Relaxed structures from a DFT study of these cases:
- Hf(NO3)4 adsorbed on a full inhibitor layer of acetylacetone (enol) (bound by Hacac → C5H7O2* + ½ H2; 2.7 per nm²) on bare W(110)
- the reaction Hf(NO3)4 → HfN4O12* (with its ring open) at a full inhibitor layer of acetylacetone (enol) (bound by Hacac → C5H7O2* + ½ H2; 2.7 per nm²) on bare W(110)
- the reaction Hf(NO3)4 → HfN4O12* (with its ring open) at a full inhibitor layer of acetylacetone (enol) (bound by Hacac → C5H7O2* + ½ H2; 2.7 per nm²), less one molecule per cell, on bare W(110)

They can include metastable forms and reference structures, such as a clean host or a free molecule. Learned potentials proposed many of the starting structures, and made any amorphous part.

A slab (C20H28HfN4O20W84), relaxed in r2SCAN+rVV10 with the first 42 atoms held:
157
Lattice="12.9382 0 0 -5.9863 11.47 0 0 0 30" pbc="T T F"
W 3.862 0.273 6
W 11.586 0.819 6
W 6.373 1.365 6
W 1.159 1.912 6
W 8.883 2.458 6
W 3.669 3.004 6
W -1.545 3.55 6
W 6.179 4.096 6
W 0.965 4.643 6
W 8.69 5.189 6
W 3.476 5.735 6
W -1.738 6.281 6
W 5.986 6.827 6
W 0.772 7.374 6
W 8.497 7.92 6
W 3.283 8.466 6
W -1.931 9.012 6
W 5.793 9.558 6
W 0.579 10.104 6
W -4.635 10.651 6
W 3.09 11.197 6
W 0 0 8.235
W 7.724 0.546 8.235
W 2.51 1.092 8.235
W 10.235 1.639 8.235
W 5.021 2.185 8.235
W -0.193 2.731 8.235
W 7.531 3.277 8.235
W 2.317 3.823 8.235
W 10.042 4.37 8.235
W 4.828 4.916 8.235
W -0.386 5.462 8.235
W 7.338 6.008 8.235
W 2.124 6.554 8.235
W -3.09 7.101 8.235
W 4.635 7.647 8.235
W -0.579 8.193 8.235
W 7.145 8.739 8.235
W 1.931 9.285 8.235
W -3.283 9.832 8.235
W 4.441 10.378 8.235
W -0.772 10.924 8.235
W 11.599 0.826 10.449
W 8.669 5.19 10.447
W 0.754 7.374 10.432
W -1.921 8.996 10.449
W 5.782 9.562 10.44
W 3.101 11.187 10.449
W 3.839 0.276 10.466
W 6.365 1.346 10.517
W 1.153 1.894 10.5
W 8.86 2.456 10.463
W 3.655 3.008 10.468
W -1.541 3.529 10.496
W 6.163 4.064 10.493
W 0.946 4.642 10.464
W 3.476 5.714 10.511
W -1.751 6.257 10.461
W 5.981 6.819 10.469
W 8.516 7.921 10.491
W 3.267 8.442 10.46
W 0.597 10.115 10.485
W -4.637 10.63 10.517
W 4.438 10.301 12.531
W 2.506 1.037 12.616
W 7.559 3.256 12.631
W -0.386 5.47 12.62
W 7.357 5.962 12.602
W 2.058 6.567 12.649
W -0.57 8.147 12.565
W 7.048 8.69 12.649
W 7.861 0.512 12.703
W 10.208 1.596 12.654
W -0.136 2.773 12.731
W 2.267 3.789 12.717
W 9.98 4.357 12.674
W 4.913 4.952 12.718
W -3.088 7.088 12.675
W 4.668 7.621 12.677
W 1.893 9.277 12.676
W -3.167 9.786 12.732
W -0.821 10.887 12.653
W 4.969 2.104 12.812
W 6.894 11.384 12.827
O 11.97 1.485 14.129
O 4.11 3.719 14.146
O 7.497 1.9 14.236
O -3.681 11.158 14.246
O -0.656 4.189 14.266
O 4.52 6.382 14.332
O -3.554 8.408 14.302
O 1.493 10.652 14.308
C 2.349 5.303 14.628
C 3.141 6.546 14.64
C 10.676 1.623 14.735
C 6.149 1.896 14.698
C -2.021 4.263 14.695
C 8.009 8.398 14.657
C 0.113 10.708 14.654
C 5.509 0.571 14.76
C 10.212 2.993 14.755
C 2.833 3.919 14.773
C -5.004 11.039 14.778
C 7.405 9.685 14.868
H 7.816 6.277 15.05
H 1.412 5.406 15.173
H 9.254 3.067 15.262
H 0.013 8.677 15.342
H 4.601 0.56 15.359
H 6.489 9.629 15.447
C 7.618 7.247 15.542
H 4.631 11.103 15.509
H -1.828 6.215 15.574
H 3.393 8.451 15.605
H 0.824 1.496 15.712
H 6.309 3.801 15.681
C -0.274 9.681 15.678
C 10.319 0.645 15.804
C -2.176 5.215 15.845
H 6.556 7.289 15.783
C 2.963 7.468 15.815
H -1.352 9.69 15.837
H 9.235 0.641 15.924
C 6.076 2.761 15.926
C 0.805 0.444 15.982
H 2.939 2.179 16.02
H 1.905 7.598 16.044
C 2.666 3.233 16.083
H 9.715 5.286 16.137
H 5.1 2.719 16.394
H 1.623 3.304 16.392
H 12.795 0.232 16.468
H 8.203 7.256 16.468
H 0.235 9.88 16.632
H 1.614 0.246 16.693
H 6.81 2.397 16.655
H -1.598 4.87 16.711
H 3.458 7.05 16.7
H 10.778 0.886 16.77
H 3.276 3.713 16.855
O -0.307 7.243 17.766
O -2.359 8.036 17.752
O -2.446 10.976 17.851
O -4.785 9.21 17.987
N -1.162 7.926 18.241
O 6.246 10.211 18.425
O 4.461 1.386 18.527
N 7.388 9.986 18.692
N 3.995 0.314 18.767
O -1.003 8.654 19.303
Hf -3.047 9.433 19.287
O -4.925 10.486 19.711
O -2.113 11.288 19.953
O -3.81 7.622 20.233
N -3.507 8.008 21.439
O -2.951 9.18 21.442
O -3.717 7.366 22.414

A slab (C20H28HfN4O20W84), relaxed in r2SCAN+rVV10 with the first 42 atoms held:
157
Lattice="12.9382 0 0 -5.9863 11.47 0 0 0 30" pbc="T T F"
W 3.862 0.273 6
W 11.586 0.819 6
W 6.373 1.365 6
W 1.159 1.912 6
W 8.883 2.458 6
W 3.669 3.004 6
W -1.545 3.55 6
W 6.179 4.096 6
W 0.965 4.643 6
W 8.69 5.189 6
W 3.476 5.735 6
W -1.738 6.281 6
W 5.986 6.827 6
W 0.772 7.374 6
W 8.497 7.92 6
W 3.283 8.466 6
W -1.931 9.012 6
W 5.793 9.558 6
W 0.579 10.104 6
W -4.635 10.651 6
W 3.09 11.197 6
W 0 0 8.235
W 7.724 0.546 8.235
W 2.51 1.092 8.235
W 10.235 1.639 8.235
W 5.021 2.185 8.235
W -0.193 2.731 8.235
W 7.531 3.277 8.235
W 2.317 3.823 8.235
W 10.042 4.37 8.235
W 4.828 4.916 8.235
W -0.386 5.462 8.235
W 7.338 6.008 8.235
W 2.124 6.554 8.235
W -3.09 7.101 8.235
W 4.635 7.647 8.235
W -0.579 8.193 8.235
W 7.145 8.739 8.235
W 1.931 9.285 8.235
W -3.283 9.832 8.235
W 4.441 10.378 8.235
W -0.772 10.924 8.235
W 8.669 5.189 10.447
W 0.755 7.374 10.431
W -1.92 8.995 10.449
W 5.782 9.562 10.439
W 3.101 11.186 10.45
W 3.839 0.275 10.466
W 11.599 0.826 10.451
W 6.364 1.344 10.518
W 1.153 1.894 10.501
W 8.86 2.455 10.463
W 3.655 3.007 10.467
W -1.541 3.527 10.497
W 6.163 4.063 10.493
W 0.946 4.642 10.464
W 3.476 5.714 10.511
W -1.75 6.256 10.462
W 5.981 6.819 10.469
W 8.516 7.92 10.489
W 3.267 8.441 10.461
W 0.597 10.115 10.485
W -4.637 10.629 10.515
W 4.439 10.301 12.532
W 2.505 1.037 12.616
W 7.557 3.257 12.629
W -0.385 5.47 12.619
W 7.357 5.962 12.603
W 2.057 6.567 12.65
W -0.57 8.148 12.564
W 7.047 8.689 12.647
W 7.859 0.514 12.705
W 10.204 1.599 12.656
W -0.135 2.771 12.733
W 2.267 3.789 12.718
W 9.98 4.355 12.676
W 4.912 4.953 12.719
W -3.087 7.086 12.673
W 4.669 7.622 12.675
W 1.893 9.278 12.676
W -3.168 9.785 12.731
W -0.822 10.885 12.654
W 4.966 2.103 12.814
W 6.897 11.382 12.826
O 11.975 1.484 14.132
O 4.103 3.72 14.144
O 7.487 1.902 14.236
O -3.686 11.152 14.244
O -0.662 4.188 14.262
O 4.513 6.383 14.329
O -3.555 8.404 14.3
O 1.492 10.652 14.309
C 2.345 5.303 14.632
C 3.135 6.547 14.642
C 10.68 1.617 14.735
C 6.141 1.893 14.702
C -2.027 4.26 14.695
C 8.008 8.39 14.653
C 0.112 10.705 14.657
C 5.507 0.566 14.767
C 10.21 2.985 14.753
C 2.827 3.92 14.774
C -5.007 11.03 14.779
C 7.402 9.676 14.868
H 7.817 6.266 15.034
H 1.407 5.407 15.176
H 9.251 3.056 15.259
H 0.019 8.672 15.339
H 4.598 0.552 15.365
H 6.485 9.619 15.445
C 7.618 7.234 15.531
H 4.642 11.097 15.51
H -1.829 6.206 15.582
H 3.382 8.456 15.599
H 0.822 1.487 15.714
H 6.295 3.801 15.682
C -0.273 9.674 15.677
C 10.327 0.638 15.805
C -2.178 5.206 15.849
H 6.556 7.274 15.773
C 2.961 7.47 15.817
H -1.351 9.677 15.833
H 9.242 0.63 15.925
C 6.067 2.759 15.929
C 0.804 0.435 15.984
H 2.931 2.176 16.016
C 2.658 3.23 16.082
H 9.713 5.278 16.144
H 1.905 7.593 16.057
H 5.091 2.714 16.398
H 1.614 3.302 16.389
H 12.794 0.222 16.471
H 8.203 7.236 16.456
H 0.234 9.872 16.633
H 1.614 0.238 16.692
H 6.802 2.4 16.658
H -1.599 4.856 16.713
H 3.47 7.06 16.697
H 10.785 0.879 16.771
H 3.267 3.707 16.857
O -0.33 7.249 17.784
O -2.386 8.033 17.752
O -2.464 10.963 17.838
O 8.124 9.194 17.959
N -1.192 7.928 18.252
O 6.2 10.173 18.378
O 4.436 1.378 18.514
N 7.344 9.967 18.653
N 3.963 0.309 18.754
O -1.047 8.655 19.316
Hf -3.091 9.432 19.275
O -4.981 10.486 19.668
O -2.168 11.293 19.943
O -3.862 7.627 20.224
N -3.565 8.018 21.431
O -3.014 9.192 21.432
O -3.774 7.377 22.407

A slab (C20H28HfN4O20W84), relaxed in r2SCAN+rVV10 with the first 42 atoms held:
157
Lattice="12.9382 0 0 -5.9863 11.47 0 0 0 30" pbc="T T F"
W 3.862 0.273 6
W 11.586 0.819 6
W 6.373 1.365 6
W 1.159 1.912 6
W 8.883 2.458 6
W 3.669 3.004 6
W -1.545 3.55 6
W 6.179 4.096 6
W 0.965 4.643 6
W 8.69 5.189 6
W 3.476 5.735 6
W -1.738 6.281 6
W 5.986 6.827 6
W 0.772 7.374 6
W 8.497 7.92 6
W 3.283 8.466 6
W -1.931 9.012 6
W 5.793 9.558 6
W 0.579 10.104 6
W -4.635 10.651 6
W 3.09 11.197 6
W 0 0 8.235
W 7.724 0.546 8.235
W 2.51 1.092 8.235
W 10.235 1.639 8.235
W 5.021 2.185 8.235
W -0.193 2.731 8.235
W 7.531 3.277 8.235
W 2.317 3.823 8.235
W 10.042 4.37 8.235
W 4.828 4.916 8.235
W -0.386 5.462 8.235
W 7.338 6.008 8.235
W 2.124 6.554 8.235
W -3.09 7.101 8.235
W 4.635 7.647 8.235
W -0.579 8.193 8.235
W 7.145 8.739 8.235
W 1.931 9.285 8.235
W -3.283 9.832 8.235
W 4.441 10.378 8.235
W -0.772 10.924 8.235
W 6.171 4.067 10.448
W 0.937 4.636 10.449
W 8.673 5.19 10.448
W 5.999 6.832 10.436
W 0.765 7.389 10.435
W 5.785 9.547 10.436
W 3.864 0.289 10.491
W 11.575 0.828 10.475
W 6.382 1.368 10.492
W 1.146 1.919 10.482
W 8.888 2.454 10.498
W 3.661 2.994 10.488
W -1.535 3.559 10.485
W 3.469 5.712 10.471
W -1.766 6.284 10.453
W 8.524 7.948 10.499
W 3.284 8.472 10.485
W -1.915 9.018 10.453
W 0.596 10.126 10.474
W -4.629 10.653 10.515
W 3.069 11.184 10.525
W 7.345 6 12.545
W 10.307 1.602 12.646
W 4.905 4.913 12.607
W -0.403 5.495 12.637
W 2.129 6.555 12.608
W -0.533 8.167 12.557
W -0.688 10.85 12.638
W 0.048 0 12.65
W 2.538 1.037 12.673
W 7.567 3.294 12.684
W 2.223 3.768 12.666
W 10.024 4.425 12.673
W -3.165 7.144 12.658
W 4.662 7.508 12.666
W 7.046 8.749 12.743
W -3.125 9.825 12.722
W 4.531 10.349 12.652
W 7.669 0.63 12.814
W 5.057 2.109 12.78
W -0.251 2.793 12.783
W 1.904 9.182 12.885
N 9.438 0.174 13.858
O 5.248 8.921 13.92
O 4.072 3.679 13.996
O 4.749 6.169 14.307
O -3.54 8.554 14.326
O -3.444 11.323 14.327
O 7.828 2.164 14.419
O -0.284 4.455 14.414
C 2.433 5.294 14.459
O 0.532 11.214 14.524
O 11.557 2.07 14.563
C -1.548 5.015 14.611
C 3.411 6.402 14.613
C 7.469 10.064 14.64
C -4.821 11.375 14.644
C 2.834 3.892 14.699
C 8.037 8.699 14.699
O 2.286 9.338 14.68
C 6.617 2.71 14.766
C 10.293 4.039 14.862
H 1.541 5.493 15.047
C 5.522 0.445 15.077
C 5.519 1.831 15.069
O 9.46 0.125 15.223
H 6.532 10.088 15.189
C 10.775 2.776 15.306
H 7.492 4.595 15.333
H -0.702 6.863 15.367
H 9.529 4.453 15.514
C -1.5 6.155 15.608
H -2.442 6.705 15.624
H -1.635 10.189 15.625
H 0.994 1.794 15.67
H 4.746 2.276 15.666
C 6.729 3.902 15.687
H 5.788 4.447 15.739
H 7.943 6.792 15.654
C 0.868 0.733 15.862
C 3.287 7.065 15.933
C 7.64 7.825 15.851
H 6.558 7.85 15.99
H 3.953 7.913 16.007
C -1.336 11.157 16.023
C 2.786 3.403 16.109
H 2.256 7.356 16.075
H -0.16 0.567 16.168
H 2.909 2.326 16.195
H 3.77 0.262 16.288
Hf 2.365 10.382 16.431
H 1.815 3.663 16.533
H -1.311 5.755 16.612
H 1.515 0.422 16.691
C 10.495 2.339 16.685
H 6.989 3.544 16.689
H 3.555 3.898 16.714
H 3.561 6.349 16.718
O 0.585 9.023 16.715
H 9.418 2.226 16.825
H 8.117 8.16 16.78
O 4.493 9.667 16.773
O 7.568 0.923 16.863
H 10.99 1.41 16.932
H -0.767 10.963 16.935
H 10.827 3.133 17.363
N 1.077 8.39 17.728
N 4.734 10.472 17.742
N 6.999 0.758 18.029
O 2.266 8.75 18.019
O 3.719 11.179 18.065
O 0.48 7.525 18.302
O 5.81 10.569 18.264
O 1.049 11.041 18.429
O 6.493 1.68 18.609

A slab (C15H21HfN4O18W84), relaxed in r2SCAN+rVV10 with the first 42 atoms held:
143
Lattice="12.9382 0 0 -5.9863 11.47 0 0 0 27.5" pbc="T T F"
W 3.862 0.273 6
W 11.586 0.819 6
W 6.373 1.365 6
W 1.159 1.912 6
W 8.883 2.458 6
W 3.669 3.004 6
W -1.545 3.55 6
W 6.179 4.096 6
W 0.965 4.643 6
W 8.69 5.189 6
W 3.476 5.735 6
W -1.738 6.281 6
W 5.986 6.827 6
W 0.772 7.374 6
W 8.497 7.92 6
W 3.283 8.466 6
W -1.931 9.012 6
W 5.793 9.558 6
W 0.579 10.104 6
W -4.635 10.651 6
W 3.09 11.197 6
W 0 0 8.235
W 7.724 0.546 8.235
W 2.51 1.092 8.235
W 10.235 1.639 8.235
W 5.021 2.185 8.235
W -0.193 2.731 8.235
W 7.531 3.277 8.235
W 2.317 3.823 8.235
W 10.042 4.37 8.235
W 4.828 4.916 8.235
W -0.386 5.462 8.235
W 7.338 6.008 8.235
W 2.124 6.554 8.235
W -3.09 7.101 8.235
W 4.635 7.647 8.235
W -0.579 8.193 8.235
W 7.145 8.739 8.235
W 1.931 9.285 8.235
W -3.283 9.832 8.235
W 4.441 10.378 8.235
W -0.772 10.924 8.235
W 11.6 0.826 10.448
W 3.648 2.994 10.438
W 8.653 5.193 10.449
W -1.919 9.012 10.433
W 5.798 9.559 10.442
W 3.099 11.198 10.445
W 3.846 0.276 10.45
W 6.375 1.356 10.498
W 1.152 1.888 10.503
W 8.848 2.475 10.472
W -1.544 3.541 10.492
W 6.15 4.092 10.484
W 0.966 4.636 10.498
W 3.476 5.722 10.486
W -1.761 6.281 10.462
W 5.996 6.835 10.452
W 0.762 7.371 10.511
W 8.506 7.929 10.503
W 3.286 8.445 10.475
W 0.603 10.107 10.491
W -4.633 10.631 10.532
W 4.496 10.375 12.514
W 2.574 1.105 12.622
W 10.235 1.623 12.647
W 9.974 4.366 12.646
W 4.869 4.952 12.583
W 7.287 5.964 12.624
W -3.133 7.1 12.637
W -0.764 10.871 12.634
W 7.885 0.513 12.713
W 5.025 2.128 12.676
W -0.121 2.789 12.72
W 7.508 3.258 12.704
W 2.331 3.779 12.699
W -0.475 5.419 12.69
W 2.127 6.501 12.71
W 4.62 7.658 12.696
W -0.541 8.153 12.675
W 7.042 8.72 12.706
W 1.994 9.298 12.718
W -3.101 9.807 12.714
W 6.93 11.404 12.849
N 0.394 6.817 13.919
O 2.999 7.929 13.926
O 12.021 1.502 14.126
O -3.548 11.201 14.215
O 7.599 1.937 14.298
O 2.381 5.044 14.276
O -3.538 8.461 14.26
O 1.514 10.733 14.341
O -0.47 4.139 14.376
C 5.509 0.697 14.579
C 6.219 2.015 14.615
C 10.733 1.669 14.722
C 10.285 3.057 14.652
C -1.845 4.286 14.654
C 8.041 8.501 14.678
C 0.138 10.808 14.671
C -4.869 11.161 14.749
C 7.465 9.831 14.832
H 4.593 0.721 15.168
H 9.352 3.172 15.196
H 7.916 6.448 15.294
O 0.578 6.784 15.273
H 6.571 9.808 15.447
H 4.694 11.207 15.633
H 1.25 1.624 15.694
H 6.447 3.848 15.694
H -1.584 6.152 15.715
C 7.723 7.45 15.7
H 0.128 8.935 15.732
C 6.017 2.853 15.84
C -2.161 5.229 15.786
H 9.718 5.477 15.756
C 10.396 0.769 15.86
C -0.23 9.959 15.853
C 1.034 0.585 15.955
H 9.316 0.783 16.011
H 4.956 2.964 16.041
O 4.176 6.4 15.997
H 6.677 7.501 15.99
H -1.313 9.939 15.983
Hf 2.029 5.685 16.214
H 0.051 0.54 16.415
O 3.038 3.724 16.492
N 3.907 7.562 16.477
O 4.693 8.469 16.498
H 8.351 7.582 16.59
H 1.772 0.255 16.694
H 6.494 2.381 16.707
H -1.963 4.745 16.745
H 10.881 1.082 16.791
H 0.226 10.369 16.762
O 2.709 7.668 16.907
O 0.54 4.357 17.136
N 3.331 3.9 17.742
O 0.612 6.37 17.872
N 0.088 5.221 17.998
O 2.989 5.051 18.18
O 3.873 3.064 18.401
O -0.743 4.937 18.809

A slab (C15H21HfN4O18W84), relaxed in r2SCAN+rVV10 with the first 42 atoms held:
143
Lattice="12.9382 0 0 -5.9863 11.47 0 0 0 27.5" pbc="T T F"
W 3.862 0.273 6
W 11.586 0.819 6
W 6.373 1.365 6
W 1.159 1.912 6
W 8.883 2.458 6
W 3.669 3.004 6
W -1.545 3.55 6
W 6.179 4.096 6
W 0.965 4.643 6
W 8.69 5.189 6
W 3.476 5.735 6
W -1.738 6.281 6
W 5.986 6.827 6
W 0.772 7.374 6
W 8.497 7.92 6
W 3.283 8.466 6
W -1.931 9.012 6
W 5.793 9.558 6
W 0.579 10.104 6
W -4.635 10.651 6
W 3.09 11.197 6
W 0 0 8.235
W 7.724 0.546 8.235
W 2.51 1.092 8.235
W 10.235 1.639 8.235
W 5.021 2.185 8.235
W -0.193 2.731 8.235
W 7.531 3.277 8.235
W 2.317 3.823 8.235
W 10.042 4.37 8.235
W 4.828 4.916 8.235
W -0.386 5.462 8.235
W 7.338 6.008 8.235
W 2.124 6.554 8.235
W -3.09 7.101 8.235
W 4.635 7.647 8.235
W -0.579 8.193 8.235
W 7.145 8.739 8.235
W 1.931 9.285 8.235
W -3.283 9.832 8.235
W 4.441 10.378 8.235
W -0.772 10.924 8.235
W 3.833 0.28 10.45
W 8.685 5.188 10.442
W 0.767 7.384 10.44
W -1.927 8.99 10.437
W 0.582 10.11 10.448
W 11.589 0.826 10.451
W 6.378 1.344 10.473
W 1.15 1.891 10.491
W 8.868 2.46 10.451
W 3.659 3.011 10.477
W -1.535 3.523 10.507
W 6.174 4.074 10.465
W 0.965 4.655 10.463
W 3.487 5.747 10.541
W -1.758 6.251 10.467
W 5.98 6.808 10.476
W 8.512 7.922 10.486
W 3.267 8.435 10.507
W 5.773 9.543 10.47
W -4.644 10.631 10.514
W 3.095 11.183 10.462
W 2.547 1.073 12.618
W 7.538 3.312 12.585
W -0.384 5.506 12.592
W 7.324 5.969 12.592
W -0.587 8.161 12.552
W 4.434 10.363 12.581
W -0.828 10.845 12.593
W 7.778 0.548 12.711
W 10.147 1.593 12.663
W 5.024 2.071 12.738
W -0.148 2.784 12.739
W 2.297 3.748 12.707
W 9.965 4.37 12.739
W 4.902 4.892 12.699
W -3.119 7.089 12.68
W 7.085 8.695 12.657
W 1.852 9.291 12.681
W -3.168 9.811 12.698
W 1.996 6.555 12.835
W 6.91 11.414 12.799
W 4.771 7.595 13.054
O 3.541 9.151 13.843
O 11.959 1.503 14.143
O 7.014 1.928 14.077
O -0.891 4.187 14.133
O -3.571 11.196 14.23
O -3.513 8.485 14.282
O 1.386 10.711 14.309
N 2.876 4.205 14.594
O 2.237 6.818 14.629
C 10.656 1.573 14.735
O 4.196 4.693 14.664
C 8.069 8.522 14.694
C 0.022 10.65 14.674
C -4.909 11.169 14.72
C 5.282 0.412 14.764
C 5.731 1.809 14.761
C 10.097 2.914 14.751
C -2.192 4.226 14.75
C 7.451 9.825 14.817
O 4.886 7.215 14.86
H 4.325 0.295 15.266
H 9.146 2.929 15.279
H 0.117 8.573 15.271
H 8.036 6.487 15.383
H 6.544 9.782 15.415
H -1.417 9.393 15.644
C -0.334 9.519 15.603
H 4.709 11.064 15.557
H 1.235 1.617 15.691
O 2.332 4.468 15.722
H -1.887 6.11 15.717
C 7.771 7.49 15.738
C 10.366 0.601 15.827
C 0.988 0.581 15.937
H 6.112 3.58 15.878
H 9.286 0.551 15.978
C 5.72 2.579 16.037
C -2.215 5.098 15.965
H 6.711 7.5 15.967
Hf 3.549 6.314 16.144
N 3.375 8.864 16.341
H -0.006 0.557 16.375
H 4.701 2.677 16.416
H 9.711 5.148 16.365
H 8.35 7.7 16.645
H 0.033 9.712 16.616
H 1.698 0.222 16.691
H -1.555 4.696 16.742
O 2.503 9.503 16.716
H 10.833 0.892 16.775
H 6.323 2.072 16.8
O 5.436 5.439 17.043
O 1.76 6.848 17.334
O 4.724 7.321 17.788
N 5.606 6.386 17.89
O 2.983 5.289 18.155
N 1.913 5.965 18.275
O 6.498 6.412 18.685
O 1.113 5.816 19.151

A slab (C15H21HfN4O18W84), relaxed in r2SCAN+rVV10 with the first 42 atoms held:
143
Lattice="12.9382 0 0 -5.9863 11.47 0 0 0 27.5" pbc="T T F"
W 3.862 0.273 6
W 11.586 0.819 6
W 6.373 1.365 6
W 1.159 1.912 6
W 8.883 2.458 6
W 3.669 3.004 6
W -1.545 3.55 6
W 6.179 4.096 6
W 0.965 4.643 6
W 8.69 5.189 6
W 3.476 5.735 6
W -1.738 6.281 6
W 5.986 6.827 6
W 0.772 7.374 6
W 8.497 7.92 6
W 3.283 8.466 6
W -1.931 9.012 6
W 5.793 9.558 6
W 0.579 10.104 6
W -4.635 10.651 6
W 3.09 11.197 6
W 0 0 8.235
W 7.724 0.546 8.235
W 2.51 1.092 8.235
W 10.235 1.639 8.235
W 5.021 2.185 8.235
W -0.193 2.731 8.235
W 7.531 3.277 8.235
W 2.317 3.823 8.235
W 10.042 4.37 8.235
W 4.828 4.916 8.235
W -0.386 5.462 8.235
W 7.338 6.008 8.235
W 2.124 6.554 8.235
W -3.09 7.101 8.235
W 4.635 7.647 8.235
W -0.579 8.193 8.235
W 7.145 8.739 8.235
W 1.931 9.285 8.235
W -3.283 9.832 8.235
W 4.441 10.378 8.235
W -0.772 10.924 8.235
W 0.765 7.375 10.441
W -1.926 8.991 10.446
W 5.78 9.567 10.448
W 3.841 0.28 10.461
W 11.589 0.826 10.453
W 6.37 1.346 10.498
W 1.14 1.881 10.491
W 8.867 2.46 10.457
W 3.658 3.005 10.469
W -1.538 3.526 10.504
W 6.162 4.065 10.485
W 0.976 4.656 10.485
W 8.677 5.195 10.455
W 3.487 5.729 10.49
W -1.754 6.25 10.469
W 5.98 6.816 10.477
W 8.509 7.924 10.492
W 3.259 8.425 10.477
W 0.596 10.108 10.475
W -4.644 10.628 10.522
W 3.097 11.187 10.451
W 2.533 1.106 12.617
W 7.541 3.297 12.598
W 2.345 3.787 12.591
W -0.381 5.507 12.601
W 7.357 5.979 12.58
W 4.682 7.658 12.647
W -0.586 8.15 12.569
W 4.428 10.304 12.552
W -0.839 10.857 12.63
W 7.806 0.542 12.715
W 10.166 1.582 12.663
W -0.145 2.785 12.74
W 9.969 4.346 12.728
W 4.821 4.869 12.718
W -3.114 7.088 12.689
W 7.048 8.722 12.693
W 1.893 9.264 12.662
W -3.184 9.809 12.703
W 4.987 2.141 12.808
W 6.893 11.409 12.839
W 2.009 6.545 12.912
O 11.961 1.492 14.143
O 7.116 1.925 14.126
O -0.902 4.187 14.142
O 4.747 6.294 14.227
O 1.319 10.661 14.225
O -3.608 11.199 14.212
O -3.604 8.468 14.264
C 5.293 0.48 14.744
C 10.661 1.556 14.742
O 2.093 6.448 14.719
C 7.974 8.511 14.695
C -0.03 10.663 14.679
C 5.823 1.854 14.785
C 10.111 2.889 14.796
C 10.733 4.203 14.753
C 7.413 9.843 14.847
C -4.922 11.168 14.759
H 4.346 0.4 15.273
H 9.155 2.9 15.315
H 7.874 6.463 15.331
H -0.005 8.615 15.317
H 4.649 10.997 15.434
H 6.514 9.83 15.456
N 4.522 6.299 15.568
H 1.223 1.633 15.691
H -1.99 6.126 15.68
C 7.653 7.466 15.721
C -0.331 9.595 15.681
C 10.349 0.527 15.777
H 9.272 0.502 15.946
C -2.298 5.112 15.937
H -1.401 9.547 15.882
C 0.996 0.598 15.957
H 6.195 3.593 15.976
O 4.232 5.084 15.975
H 6.596 7.493 15.992
C 5.843 2.569 16.097
H 9.61 5.134 16.294
H 0.016 0.571 16.426
H 4.837 2.619 16.513
O 0.357 6.713 16.58
H 8.256 7.617 16.625
O 2.752 8.441 16.649
H 0.201 9.788 16.621
H 1.728 0.266 16.7
H 10.841 0.727 16.734
O 1.572 4.212 16.683
H -1.658 4.751 16.749
Hf 2.547 6.209 16.702
H 6.486 2.036 16.807
N 3.709 8.46 17.512
N 2.186 3.764 17.739
N 0.21 6.959 17.833
O 4.317 9.456 17.791
O 3.96 7.313 18.023
O 2.039 2.644 18.14
O 2.946 4.624 18.284
O -0.826 7.322 18.314
O 1.288 6.779 18.502
